Relaxed structures from a DFT study of these cases, among others:
- the reaction Zr(acac)3* + F* + Hacac(g) → Zr(acac)4* + HF(g) at the added Zr atom (originally bonded to 6 F) on β-ZrF4(100) with one added ZrF4 unit
- the reaction Zr(acac)4* → Zr(acac)4(g) at the added Zr atom (originally bonded to 6 F) on β-ZrF4(100) with one added ZrF4 unit
- the reaction Zr* + 4 F* → ZrF4(g) at the added Zr atom (originally bonded to 6 F) on β-ZrF4(100) with one added ZrF4 unit
- the reaction Zr* + 4 F* + 4 Hacac(g) → Zr(acac)4(g) + 4 HF(g) at the added Zr atom (originally bonded to 6 F) on β-ZrF4(100) with one added ZrF4 unit
- the etch reaction ZrF4(s) + 4 Hacac(g) → Zr(acac)4(g) + 4 HF(g) of bulk ZrF4 (C2/c)
- the reaction Zr(acac)3* + F* + Sn(acac)2(g) → Zr(acac)4* + SnF(acac)(g) at the added Zr atom (originally bonded to 6 F) on β-ZrF4(100) with one added ZrF4 unit
- the reaction Zr* + 4 F* + 4 Sn(acac)2(g) → Zr(acac)4(g) + 4 SnF(acac)(g) at the added Zr atom (originally bonded to 6 F) on β-ZrF4(100) with one added ZrF4 unit
- the added Zr atom (originally bonded to 6 F) carrying 3 acac (the surface has 3 F fewer) on β-ZrF4(100) with one added ZrF4 unit

They can include metastable forms and reference structures, such as a clean host or a free molecule. Learned potentials proposed many of the starting structures, and made any amorphous part.

A slab (C20F128H28O8Zr33), relaxed in r2SCAN+rVV10 with the first 54 atoms held:
217
Lattice="12.5928 0 0 3.1541 12.1914 0 0 0 35" pbc="T T F"
F 8.293 0.229 6.013
F 3.203 1.425 6
F 3.574 6.325 6.014
F 11.076 7.521 6
F 10.513 4.226 6.604
F 6.764 6.041 6.618
F 5.794 10.322 6.604
F 14.638 12.137 6.617
F 1.495 4.386 6.896
F 9.369 10.482 6.896
F 5.878 0.895 7.079
F 13.751 6.991 7.079
F 4.005 3.724 7.285
F 11.879 9.819 7.285
Zr 4.113 1.719 7.613
Zr 2.83 5.574 7.57
Zr 11.987 7.815 7.613
Zr 10.704 11.67 7.57
F 10.845 2.102 8.087
F 6.126 8.197 8.088
F 8.74 5.354 8.188
F 4.021 11.45 8.188
F 11.486 5.972 8.32
F 6.767 12.068 8.32
F 4.787 5.819 8.4
F 12.66 11.915 8.4
Zr 11.532 0.152 8.48
Zr 10.416 4.125 8.471
Zr 6.812 6.248 8.48
Zr 5.697 10.221 8.471
F 7.436 0.999 9.049
F 2.662 2.151 9
F 2.717 7.094 9.049
F 10.536 8.247 9.001
F 0.376 1.393 9.327
F 5.309 2.244 9.284
F 8.855 3.015 9.265
F 12.305 3.808 9.312
F 6.688 4.335 9.289
F 8.249 7.488 9.327
F 13.182 8.34 9.285
F 4.135 9.111 9.265
F 7.586 9.904 9.312
F 14.561 10.431 9.289
F 2.225 4.56 9.396
F 10.1 10.656 9.396
F 10.72 0.757 10.428
Zr 7.088 2.545 10.386
Zr 1.327 2.974 10.4
F 10.132 5.055 10.414
F 6.001 6.853 10.428
Zr 2.369 8.641 10.386
Zr 9.201 9.069 10.4
F 5.413 11.15 10.414
F 1.837 1.192 11.449
F 3.309 10.16 11.447
F 6.211 0.957 11.457
F 8.638 1.641 11.48
F 3.094 3.338 11.482
F 5.612 3.479 11.532
F 8.022 4.061 11.46
F 13.386 4.645 11.547
F 14.097 7.046 11.452
F 9.704 7.289 11.453
F 3.927 7.75 11.489
F 10.958 9.429 11.51
F 8.674 10.738 11.548
F 12.287 2.459 11.561
F 7.561 8.558 11.567
F 13.497 9.568 11.561
Zr 9.382 5.394 12.346
Zr 4.663 11.486 12.339
F 12.214 0.105 12.37
Zr 10.603 1.466 12.364
F 10.291 3.486 12.36
F 7.495 6.2 12.379
Zr 5.895 7.562 12.373
F 5.571 9.584 12.398
F 5.09 5.686 12.735
F 12.968 11.772 12.744
F 11.381 5.676 12.795
F 6.671 11.771 12.788
Zr 4.307 3.812 13.148
F 2.688 5.172 13.12
F 12.473 7.875 13.13
F 10.564 11.262 13.133
F 4.607 1.782 13.163
Zr 13.396 5.99 13.164
Zr 12.17 9.908 13.18
Zr 8.685 12.077 13.175
F 1.512 0.647 13.966
F 6.895 1.241 14.001
F 9.291 1.792 13.955
F 2.659 2.831 14.025
F 6.233 3.645 14.024
F 8.643 4.343 14.004
F 9.376 6.769 13.99
F 2.179 7.328 14.005
F 4.569 7.875 13.969
F 3.86 10.427 13.991
F 11.816 1.899 14.063
F 13.09 4.076 14.058
F 7.085 7.959 14.112
F 10.582 8.934 14.137
F 14.075 9.715 14.086
F 8.388 10.129 14.06
F 4.851 0.175 15.127
Zr 0.987 2.313 15.119
Zr 7.824 2.754 15.128
F 4.171 4.598 15.074
F 12.694 6.328 15.121
Zr 3.106 8.817 15.118
F 12.059 10.773 15.101
Zr 8.845 8.395 15.197
F 4.912 9.346 16.024
F 9.636 3.153 16.077
F 0.18 0.687 16.17
F 8.233 0.973 16.198
F 2.611 1.422 16.244
F 6.04 2.233 16.206
F 1.912 3.877 16.228
F 3.557 7.068 16.221
F 13.963 8.298 16.243
F 8.106 6.769 16.329
F 10.468 7.564 16.324
F 9.762 10.033 16.278
F 7.412 4.282 16.412
F 12.187 3.083 16.462
F 7.472 9.145 16.541
F 15.264 10.345 16.481
Zr 3.385 5.127 17.002
Zr 11.245 11.262 17.023
Zr 4.513 1.13 17.055
F 5.396 5.598 17.129
Zr 12.387 7.226 17.071
F 13.304 11.835 17.177
F 11.514 5.388 17.309
F 11.993 9.322 17.3
F 6.852 11.422 17.279
F 4.071 3.186 17.358
F 14.111 6.033 17.369
F 6.265 0.015 17.457
Zr 10.718 3.46 17.927
Zr 5.876 9.628 17.916
Zr 15.214 11.855 17.873
Zr 7.3 5.727 18.006
F 9.195 4.845 18.112
F 4.564 11.436 18.145
F 6.346 7.617 18.214
F 11.857 1.571 18.447
F 4.13 8.977 18.438
F 9.37 2.22 18.504
F 4.367 1.174 18.94
F 3.453 5.255 18.891
F 11.438 11.307 18.902
O 12.493 7.381 19.028
F 6.636 4.297 19.064
H 2.531 7.526 19.139
F 8.273 6.695 19.479
H 8.877 10.991 19.475
F 11.495 3.927 19.604
F 14.729 11.136 19.558
F 6.461 10.001 19.68
H 14.439 8.941 19.91
C 14.579 7.862 20.017
C 13.244 7.224 20.099
H 7.683 2.487 20.373
C 9.013 11.189 20.532
O 8.97 8.838 20.75
H 9.759 11.967 20.677
H 4.698 4.546 20.923
O 10.513 6.55 20.937
H 2.594 7.679 20.9
H 8.053 11.55 20.913
H 9.277 2.305 21.059
O 6.414 6.287 21.191
C 12.838 6.545 21.212
C 8.23 2.47 21.318
C 9.347 9.937 21.266
O 8.615 4.792 21.414
H 3.346 5.574 21.44
C 11.516 6.111 21.536
C 4.352 5.236 21.687
Zr 8.41 6.962 21.663
C 5.311 6.378 21.829
H 7.867 1.652 21.937
C 8.075 3.796 21.987
H 13.601 6.363 21.957
H 11.144 4.163 22.21
O 7.104 8.51 22.47
C 10.023 10.03 22.494
H 4.302 4.712 22.647
C 4.997 7.471 22.637
C 11.371 5.132 22.664
H 5.433 10.591 22.682
C 5.887 8.536 22.824
H 10.417 10.993 22.784
H 4.004 7.536 23.062
C 7.383 3.88 23.205
H 12.287 5.037 23.244
O 9.73 7.785 23.153
H 10.541 5.401 23.316
C 10.225 8.947 23.338
C 5.42 9.814 23.451
H 6.958 2.976 23.619
O 7.814 6.165 23.575
H 4.414 9.737 23.858
C 7.323 5.05 23.953
H 6.121 10.118 24.23
H 11.889 8.384 24.528
C 11.058 9.092 24.577
H 11.451 10.099 24.698
C 6.675 5.062 25.305
H 5.848 5.775 25.288
H 10.459 8.821 25.448
H 6.307 4.081 25.6
H 7.391 5.424 26.045

A slab (C20F128H28O8Zr33), relaxed in r2SCAN+rVV10 with the first 54 atoms held:
217
Lattice="12.5928 0 0 3.1541 12.1914 0 0 0 35" pbc="T T F"
F 8.293 0.229 6.013
F 3.203 1.425 6
F 3.574 6.325 6.014
F 11.076 7.521 6
F 10.513 4.226 6.604
F 6.764 6.041 6.618
F 5.794 10.322 6.604
F 14.638 12.137 6.617
F 1.495 4.386 6.896
F 9.369 10.482 6.896
F 5.878 0.895 7.079
F 13.751 6.991 7.079
F 4.005 3.724 7.285
F 11.879 9.819 7.285
Zr 4.113 1.719 7.613
Zr 2.83 5.574 7.57
Zr 11.987 7.815 7.613
Zr 10.704 11.67 7.57
F 10.845 2.102 8.087
F 6.126 8.197 8.088
F 8.74 5.354 8.188
F 4.021 11.45 8.188
F 11.486 5.972 8.32
F 6.767 12.068 8.32
F 4.787 5.819 8.4
F 12.66 11.915 8.4
Zr 11.532 0.152 8.48
Zr 10.416 4.125 8.471
Zr 6.812 6.248 8.48
Zr 5.697 10.221 8.471
F 7.436 0.999 9.049
F 2.662 2.151 9
F 2.717 7.094 9.049
F 10.536 8.247 9.001
F 0.376 1.393 9.327
F 5.309 2.244 9.284
F 8.855 3.015 9.265
F 12.305 3.808 9.312
F 6.688 4.335 9.289
F 8.249 7.488 9.327
F 13.182 8.34 9.285
F 4.135 9.111 9.265
F 7.586 9.904 9.312
F 14.561 10.431 9.289
F 2.225 4.56 9.396
F 10.1 10.656 9.396
F 10.72 0.757 10.428
Zr 7.088 2.545 10.386
Zr 1.327 2.974 10.4
F 10.132 5.055 10.414
F 6.001 6.853 10.428
Zr 2.369 8.641 10.386
Zr 9.201 9.069 10.4
F 5.413 11.15 10.414
F 6.216 0.96 11.45
F 9.704 7.288 11.438
F 1.823 1.187 11.452
F 8.639 1.633 11.483
F 3.092 3.322 11.494
F 5.617 3.481 11.549
F 8.026 4.046 11.472
F 13.389 4.648 11.532
F 14.098 7.051 11.453
F 3.92 7.745 11.498
F 10.956 9.435 11.519
F 3.304 10.156 11.46
F 8.679 10.753 11.531
F 12.277 2.463 11.553
F 7.558 8.563 11.557
F 13.49 9.571 11.553
Zr 9.381 5.396 12.349
Zr 4.659 11.481 12.348
F 12.211 0.102 12.379
Zr 10.598 1.468 12.364
F 10.283 3.489 12.378
F 7.49 6.189 12.354
Zr 5.889 7.559 12.364
F 5.565 9.581 12.39
F 5.089 5.688 12.76
F 11.392 5.678 12.761
F 6.668 11.78 12.778
F 12.978 11.776 12.773
F 2.692 5.154 13.103
Zr 13.403 5.982 13.15
F 12.49 7.874 13.15
F 10.577 11.281 13.145
F 4.614 1.783 13.156
Zr 4.305 3.81 13.167
Zr 12.181 9.907 13.19
Zr 8.689 12.082 13.158
F 9.38 6.778 13.944
F 1.502 0.647 13.969
F 6.885 1.254 14.01
F 9.281 1.799 13.973
F 11.8 1.917 14.048
F 13.111 4.051 14.031
F 8.643 4.342 14.044
F 2.195 7.281 14.042
F 4.584 7.884 14
F 8.383 10.15 14.001
F 3.896 10.414 14.035
F 2.683 2.811 14.064
F 6.227 3.657 14.065
F 7.079 7.963 14.052
F 10.572 8.949 14.105
F 14.106 9.688 14.063
F 4.833 0.176 15.121
Zr 0.968 2.306 15.123
Zr 7.819 2.745 15.147
F 4.152 4.604 15.101
F 12.644 6.263 15.077
F 12.078 10.731 15.136
Zr 8.811 8.429 15.154
Zr 3.122 8.796 15.15
F 12.655 0.69 16.112
F 8.207 0.94 16.213
F 6.024 2.237 16.218
F 9.611 3.099 16.155
F 1.902 3.846 16.235
F 8.082 6.745 16.181
F 13.928 8.248 16.2
F 4.845 9.339 16.196
F 9.745 10.032 16.243
F 2.553 1.38 16.277
F 3.579 7.042 16.282
F 10.433 7.576 16.262
F 7.417 9.21 16.373
F 12.181 3.089 16.473
F 7.429 4.249 16.511
F 15.123 10.313 16.465
Zr 4.499 1.11 17.031
Zr 3.345 5.105 17.038
Zr 12.336 7.189 16.989
Zr 11.195 11.217 17.048
F 11.366 5.367 17.208
F 5.367 5.388 17.288
F 14.065 6.003 17.308
F 11.974 9.271 17.333
F 6.855 11.437 17.321
F 13.218 11.818 17.296
F 6.242 -0.001 17.447
F 4.014 3.127 17.386
F 6.206 7.607 17.797
F 4.507 11.393 17.819
Zr 15.172 11.84 17.824
Zr 7.346 5.866 17.93
Zr 10.711 3.46 17.964
Zr 5.922 9.672 18.061
F 9.131 4.793 18.286
F 11.822 1.562 18.424
F 9.381 2.268 18.699
F 4.208 9.008 18.671
F 4.473 1.163 18.943
F 3.301 5.139 18.939
F 8.49 7.123 18.939
F 12.366 7.16 18.875
F 11.294 11.205 18.94
F 7.758 9.441 18.998
H 2.032 0.912 19.216
F 11.599 3.976 19.571
O 6.639 5.078 19.623
F 14.9 11.147 19.573
O 5.859 10.726 19.94
H 5.053 2.958 20.134
C 1.871 0.769 20.278
O 6.195 7.725 20.323
H 0.797 0.777 20.491
H 6.136 0.747 20.632
C 5.823 4.867 20.607
O 10.233 8.435 20.588
H 12.668 9.006 20.572
H 2.313 1.607 20.817
C 5.603 11.658 20.758
H 7.834 0.336 20.868
C 5.617 3.438 20.938
H 3.19 7.826 20.851
Zr 8.145 8.564 20.935
H 6.588 2.947 20.975
C 5.216 7.238 20.966
H 8.901 3.952 21.054
C 11.096 7.68 21.144
O 8.794 10.591 21.071
H 4.293 9.162 21.213
C 5.131 5.864 21.259
H 13.23 7.477 21.316
C 12.465 8.252 21.33
C 6.859 0.387 21.36
C 4.087 8.116 21.406
O 8.445 6.563 21.499
C 10.799 6.392 21.612
C 9.512 5.872 21.678
C 9.625 11.209 21.807
H 5.088 3.299 21.879
H 4.352 5.544 21.937
H 11.625 5.743 21.864
C 9.287 4.422 21.965
C 5.774 11.526 22.149
H 6.943 1.07 22.206
O 6.661 9.351 22.228
H 10.202 3.91 22.251
H 12.485 8.744 22.308
H 3.886 7.95 22.467
H 8.524 4.311 22.739
H 2.314 0.178 22.753
C 6.247 10.399 22.817
O 9.026 8.625 22.95
C 10.168 10.688 22.989
C 9.813 9.446 23.513
H 10.858 11.307 23.545
C 6.261 10.363 24.317
H 10.913 8.067 24.691
H 5.683 9.502 24.658
H 7.288 10.206 24.654
C 10.362 9 24.838
H 5.862 11.271 24.762
H 11.015 9.743 25.292
H 9.537 8.773 25.515

A slab (C20F128H28O8Zr33), relaxed in r2SCAN+rVV10 with the first 54 atoms held:
217
Lattice="12.5928 0 0 3.1541 12.1914 0 0 0 35" pbc="T T F"
F 8.293 0.229 6.013
F 3.203 1.425 6
F 3.574 6.325 6.014
F 11.076 7.521 6
F 10.513 4.226 6.604
F 6.764 6.041 6.618
F 5.794 10.322 6.604
F 14.638 12.137 6.617
F 1.495 4.386 6.896
F 9.369 10.482 6.896
F 5.878 0.895 7.079
F 13.751 6.991 7.079
F 4.005 3.724 7.285
F 11.879 9.819 7.285
Zr 4.113 1.719 7.613
Zr 2.83 5.574 7.57
Zr 11.987 7.815 7.613
Zr 10.704 11.67 7.57
F 10.845 2.102 8.087
F 6.126 8.197 8.088
F 8.74 5.354 8.188
F 4.021 11.45 8.188
F 11.486 5.972 8.32
F 6.767 12.068 8.32
F 4.787 5.819 8.4
F 12.66 11.915 8.4
Zr 11.532 0.152 8.48
Zr 10.416 4.125 8.471
Zr 6.812 6.248 8.48
Zr 5.697 10.221 8.471
F 7.436 0.999 9.049
F 2.662 2.151 9
F 2.717 7.094 9.049
F 10.536 8.247 9.001
F 0.376 1.393 9.327
F 5.309 2.244 9.284
F 8.855 3.015 9.265
F 12.305 3.808 9.312
F 6.688 4.335 9.289
F 8.249 7.488 9.327
F 13.182 8.34 9.285
F 4.135 9.111 9.265
F 7.586 9.904 9.312
F 14.561 10.431 9.289
F 2.225 4.56 9.396
F 10.1 10.656 9.396
F 10.72 0.757 10.428
Zr 7.088 2.545 10.386
Zr 1.327 2.974 10.4
F 10.132 5.055 10.414
F 6.001 6.853 10.428
Zr 2.369 8.641 10.386
Zr 9.201 9.069 10.4
F 5.413 11.15 10.414
F 6.214 0.955 11.44
F 9.706 7.291 11.432
F 1.821 1.183 11.453
F 8.639 1.634 11.486
F 3.092 3.313 11.493
F 8.026 4.048 11.47
F 13.387 4.647 11.532
F 14.1 7.055 11.464
F 3.918 7.744 11.499
F 7.554 8.566 11.548
F 10.957 9.441 11.521
F 13.487 9.571 11.55
F 3.302 10.155 11.466
F 8.684 10.753 11.534
F 12.278 2.461 11.555
F 5.619 3.48 11.553
Zr 9.381 5.399 12.346
F 12.212 0.1 12.388
Zr 10.601 1.468 12.365
F 10.286 3.49 12.378
F 7.489 6.193 12.352
Zr 5.886 7.56 12.361
F 5.558 9.58 12.385
Zr 4.66 11.479 12.353
F 5.09 5.691 12.757
F 11.394 5.681 12.751
F 6.671 11.776 12.78
F 12.98 11.775 12.78
F 4.609 1.783 13.149
F 2.694 5.154 13.078
Zr 4.303 3.815 13.167
Zr 13.402 5.977 13.157
F 12.501 7.874 13.161
Zr 12.186 9.902 13.191
F 10.581 11.283 13.166
Zr 8.694 12.087 13.152
F 9.378 6.784 13.929
F 1.51 0.655 13.97
F 6.89 1.278 13.978
F 9.293 1.804 13.974
F 13.124 4.05 14.037
F 8.636 4.343 14.034
F 4.576 7.883 14.01
F 7.071 7.998 14.029
F 8.38 10.159 14.003
F 11.807 1.918 14.053
F 2.695 2.818 14.083
F 6.21 3.666 14.079
F 2.192 7.245 14.09
F 10.568 8.946 14.093
F 14.133 9.675 14.051
F 3.919 10.414 14.059
F 4.855 0.184 15.117
Zr 0.973 2.303 15.133
Zr 7.822 2.749 15.138
F 4.136 4.648 15.095
F 12.599 6.249 15.076
Zr 8.802 8.434 15.147
F 12.103 10.695 15.141
Zr 3.125 8.792 15.169
F 12.67 0.677 16.12
F 7.981 6.732 16.073
F 8.218 0.918 16.174
F 6.058 2.225 16.22
F 9.599 3.115 16.156
F 10.398 7.559 16.247
F 13.887 8.254 16.194
F 9.752 10.037 16.224
F 2.564 1.371 16.283
F 1.9 3.829 16.254
F 3.571 7.068 16.33
F 4.853 9.323 16.251
F 7.424 9.208 16.397
F 12.167 3.085 16.474
F 7.413 4.263 16.492
F 15.141 10.29 16.498
Zr 4.519 1.115 17.022
Zr 3.342 5.109 17.039
Zr 12.304 7.17 16.987
Zr 11.209 11.213 17.037
F 11.298 5.354 17.234
F 4.044 3.134 17.335
F 5.348 5.414 17.346
F 14.045 5.997 17.268
F 6.864 11.45 17.32
F 13.247 11.807 17.257
F 11.937 9.25 17.363
F 9.412 12.18 17.443
Zr 15.183 11.838 17.836
Zr 7.406 5.892 17.899
F 6.239 7.635 17.892
F 4.52 11.377 17.859
Zr 10.699 3.418 17.978
Zr 5.968 9.689 18.097
F 11.888 1.565 18.435
F 9.049 4.638 18.37
F 9.428 2.117 18.631
F 8.707 7.111 18.609
F 4.263 9.07 18.771
F 4.533 1.213 18.931
F 3.209 5.048 18.936
F 12.372 7.122 18.872
F 11.355 11.259 18.925
H 2.057 0.97 19.013
F 7.855 9.531 18.992
F 11.53 3.961 19.606
F 14.878 11.159 19.586
O 6.645 5.375 19.697
H 5.101 3.287 19.889
O 6.035 10.89 19.989
C 1.928 0.927 20.087
H 12.604 9.398 20.132
H 0.862 0.944 20.332
O 6.249 8.124 20.423
H 7.891 0.646 20.515
H 6.229 1.223 20.476
H 2.367 1.823 20.527
C 5.659 5.236 20.52
O 10.141 8.925 20.489
C 5.703 11.892 20.695
C 5.28 3.831 20.818
C 5.208 7.655 20.985
C 11.061 8.19 20.973
C 12.434 8.776 21.009
C 7.001 0.822 21.125
H 8.801 4.483 21.124
C 4.966 6.279 21.106
H 13.203 8.012 21.094
Zr 8.098 9.093 21.065
O 8.761 11.11 21.088
H 3.184 8.262 21.232
H 6.122 3.349 21.317
H 4.345 9.604 21.267
H 4.397 3.767 21.45
C 10.814 6.907 21.488
O 8.464 7.09 21.507
C 9.537 6.39 21.64
C 4.175 8.576 21.562
H 4.085 5.997 21.667
H 11.659 6.262 21.681
C 9.708 11.711 21.695
H 7.271 1.527 21.912
H 12.483 9.436 21.883
C 9.318 4.95 21.968
H 10.253 4.421 22.139
C 5.829 11.923 22.1
O 6.688 9.766 22.488
H 2.34 0.638 22.586
H 4.205 8.5 22.653
H 8.663 4.865 22.838
C 10.332 11.216 22.847
C 6.251 10.884 22.919
O 9.155 9.177 22.976
H 11.093 11.828 23.31
C 9.997 10.003 23.448
C 6.189 11.021 24.411
H 11.184 8.652 24.569
C 10.65 9.59 24.735
H 5.787 11.98 24.73
H 5.579 10.213 24.82
H 7.196 10.891 24.814
H 11.339 10.342 25.114
H 9.879 9.387 25.481

A slab (C20F128H28O8Zr33), relaxed in r2SCAN+rVV10 with the first 54 atoms held:
217
Lattice="12.5928 0 0 3.1541 12.1914 0 0 0 35" pbc="T T F"
F 8.293 0.229 6.013
F 3.203 1.425 6
F 3.574 6.325 6.014
F 11.076 7.521 6
F 10.513 4.226 6.604
F 6.764 6.041 6.618
F 5.794 10.322 6.604
F 14.638 12.137 6.617
F 1.495 4.386 6.896
F 9.369 10.482 6.896
F 5.878 0.895 7.079
F 13.751 6.991 7.079
F 4.005 3.724 7.285
F 11.879 9.819 7.285
Zr 4.113 1.719 7.613
Zr 2.83 5.574 7.57
Zr 11.987 7.815 7.613
Zr 10.704 11.67 7.57
F 10.845 2.102 8.087
F 6.126 8.197 8.088
F 8.74 5.354 8.188
F 4.021 11.45 8.188
F 11.486 5.972 8.32
F 6.767 12.068 8.32
F 4.787 5.819 8.4
F 12.66 11.915 8.4
Zr 11.532 0.152 8.48
Zr 10.416 4.125 8.471
Zr 6.812 6.248 8.48
Zr 5.697 10.221 8.471
F 7.436 0.999 9.049
F 2.662 2.151 9
F 2.717 7.094 9.049
F 10.536 8.247 9.001
F 0.376 1.393 9.327
F 5.309 2.244 9.284
F 8.855 3.015 9.265
F 12.305 3.808 9.312
F 6.688 4.335 9.289
F 8.249 7.488 9.327
F 13.182 8.34 9.285
F 4.135 9.111 9.265
F 7.586 9.904 9.312
F 14.561 10.431 9.289
F 2.225 4.56 9.396
F 10.1 10.656 9.396
F 10.72 0.757 10.428
Zr 7.088 2.545 10.386
Zr 1.327 2.974 10.4
F 10.132 5.055 10.414
F 6.001 6.853 10.428
Zr 2.369 8.641 10.386
Zr 9.201 9.069 10.4
F 5.413 11.15 10.414
F 6.214 0.956 11.44
F 9.706 7.291 11.431
F 1.82 1.183 11.452
F 8.639 1.634 11.486
F 3.092 3.312 11.494
F 8.026 4.048 11.47
F 13.387 4.647 11.532
F 14.1 7.056 11.466
F 3.918 7.744 11.499
F 7.554 8.566 11.547
F 10.958 9.441 11.521
F 3.301 10.156 11.464
F 8.684 10.753 11.533
F 12.278 2.461 11.555
F 5.619 3.48 11.554
F 13.487 9.571 11.551
Zr 9.381 5.4 12.346
F 12.212 0.1 12.387
Zr 10.601 1.468 12.365
F 10.286 3.49 12.379
F 7.489 6.194 12.352
Zr 5.886 7.561 12.362
F 5.558 9.58 12.384
Zr 4.66 11.48 12.353
F 5.09 5.691 12.757
F 11.395 5.681 12.752
F 6.67 11.776 12.781
F 12.981 11.775 12.781
F 4.608 1.782 13.149
F 2.693 5.154 13.077
Zr 4.302 3.815 13.167
Zr 13.402 5.977 13.16
F 12.502 7.874 13.165
Zr 12.186 9.902 13.191
F 10.581 11.284 13.167
Zr 8.693 12.087 13.151
F 9.38 6.784 13.926
F 1.509 0.657 13.97
F 6.889 1.278 13.978
F 9.292 1.804 13.973
F 13.123 4.048 14.038
F 8.634 4.343 14.033
F 4.576 7.884 14.011
F 7.072 8 14.027
F 8.38 10.159 14.001
F 11.806 1.916 14.055
F 2.696 2.819 14.089
F 6.207 3.665 14.081
F 2.193 7.244 14.094
F 10.567 8.946 14.09
F 14.134 9.674 14.053
F 3.917 10.415 14.056
F 4.853 0.183 15.118
Zr 0.972 2.301 15.135
Zr 7.821 2.748 15.137
F 4.132 4.654 15.093
F 12.604 6.247 15.081
Zr 8.803 8.435 15.146
F 12.105 10.694 15.141
Zr 3.126 8.793 15.17
F 12.671 0.676 16.123
F 7.982 6.729 16.062
F 8.218 0.918 16.173
F 6.058 2.222 16.222
F 9.597 3.116 16.156
F 10.401 7.56 16.245
F 13.888 8.256 16.199
F 4.861 9.337 16.239
F 9.756 10.038 16.221
F 2.562 1.369 16.285
F 1.895 3.833 16.256
F 3.573 7.072 16.334
F 7.429 9.21 16.395
F 12.164 3.083 16.477
F 7.412 4.263 16.488
F 15.146 10.293 16.499
Zr 4.518 1.113 17.024
Zr 3.341 5.108 17.038
Zr 12.305 7.171 16.992
Zr 11.21 11.214 17.036
F 11.301 5.355 17.24
F 4.041 3.133 17.327
F 5.349 5.408 17.339
F 14.047 6 17.28
F 6.862 11.447 17.331
F 13.248 11.808 17.257
F 11.937 9.252 17.365
F 9.411 12.178 17.444
Zr 15.184 11.837 17.841
Zr 7.402 5.895 17.885
F 6.227 7.635 17.858
F 4.525 11.39 17.877
Zr 10.694 3.418 17.978
Zr 5.957 9.683 18.097
F 11.885 1.564 18.439
F 9.043 4.641 18.367
F 9.422 2.118 18.629
F 8.702 7.118 18.59
F 4.227 9.08 18.729
F 4.537 1.223 18.932
F 3.222 5.048 18.937
F 12.364 7.131 18.878
F 11.356 11.261 18.926
H 2.074 0.965 19.041
F 7.846 9.535 18.986
F 11.517 3.96 19.612
F 14.871 11.16 19.591
O 6.639 5.399 19.69
H 5.093 3.305 19.944
O 6.046 10.883 20.017
C 1.929 0.919 20.112
H 12.55 9.401 20.15
H 0.861 0.952 20.344
O 6.185 8.159 20.358
H 7.825 0.604 20.504
H 6.191 1.249 20.54
C 5.674 5.257 20.534
O 10.076 8.964 20.518
H 2.377 1.805 20.563
C 5.681 11.875 20.725
C 5.329 3.849 20.861
C 5.16 7.674 20.94
C 10.99 8.213 20.988
H 3.13 8.285 21.047
C 12.368 8.787 21.03
H 8.747 4.507 21.075
C 4.966 6.296 21.111
H 13.129 8.018 21.128
Zr 8.024 9.131 21.068
O 8.69 11.138 21.134
C 6.973 0.815 21.156
H 4.281 9.615 21.243
H 6.208 3.376 21.299
C 10.733 6.925 21.483
O 8.384 7.124 21.491
C 4.09 8.576 21.477
H 4.491 3.776 21.551
C 9.451 6.416 21.625
H 4.103 6.006 21.693
H 11.572 6.271 21.671
C 9.653 11.72 21.737
H 7.307 1.506 21.931
C 9.224 4.974 21.941
H 12.414 9.454 21.899
H 10.153 4.448 22.149
C 5.753 11.885 22.133
O 6.594 9.718 22.516
H 2.241 0.59 22.621
H 4.023 8.445 22.561
H 8.533 4.885 22.783
C 6.132 10.826 22.949
C 10.266 11.215 22.888
O 9.065 9.189 22.997
H 11.034 11.814 23.357
C 9.908 10.003 23.483
C 5.989 10.927 24.437
H 10.979 8.6 24.661
C 10.53 9.587 24.785
H 5.369 10.102 24.794
H 5.558 11.873 24.757
H 6.975 10.798 24.891
H 11.279 10.294 25.136
H 9.746 9.486 25.539
